Relaxed crystal structures

ZnS (Fm-3m), relaxed in r2SCAN:
{"group": "Fm-3m", "cell": {"a": 5.062}, "sites": [["Zn", "4a", 0, 0, 0], ["S", "4b", 0.5, 0.5, 0.5]]}

ZnS2 (P-421m), relaxed in r2SCAN:
{"group": "P-42_1m", "cell": {"a": 5.103, "c": 4.928}, "sites": [["Zn", "2a", 0, 0, 0], ["S", "4e", 0.1453, 0.6453, 0.2587]]}

ZnS2 (P212121), relaxed in r2SCAN:
{"group": "P2_12_12_1", "cell": {"a": 4.848, "b": 5.926, "c": 9.136}, "sites": [["Zn", "4a", 0.8841, 0.2562, 0.1367], ["S", "4a", 0.2733, 0.4412, 0.2278], ["S", "4a", 0.5396, 0.4907, 0.0486]]}

Zn6S5 (I-4m2), relaxed in r2SCAN:
{"group": "I-4m2", "cell": {"a": 3.782, "c": 32.173}, "sites": [["Zn", "4f", 0, 0.5, 0.0423], ["Zn", "4f", 0, 0.5, 0.8734], ["Zn", "4f", 0, 0.5, 0.2135], ["S", "2a", 0, 0, 0], ["S", "4e", 0, 0, 0.4155], ["S", "4e", 0, 0, 0.1692]]}

Zn4S3 (P-43m), relaxed in r2SCAN:
{"group": "P-43m", "cell": {"a": 5.101}, "sites": [["Zn", "4e", 0.2167, 0.2167, 0.2167], ["S", "3c", 0, 0.5, 0.5]]}

ZnS3 (P-421m), relaxed in r2SCAN:
{"group": "P-42_1m", "cell": {"a": 5.352, "c": 7.281}, "sites": [["Zn", "2a", 0, 0, 0], ["S", "4e", 0.2282, 0.7282, 0.1822], ["S", "2c", 0, 0.5, 0.3394]]}
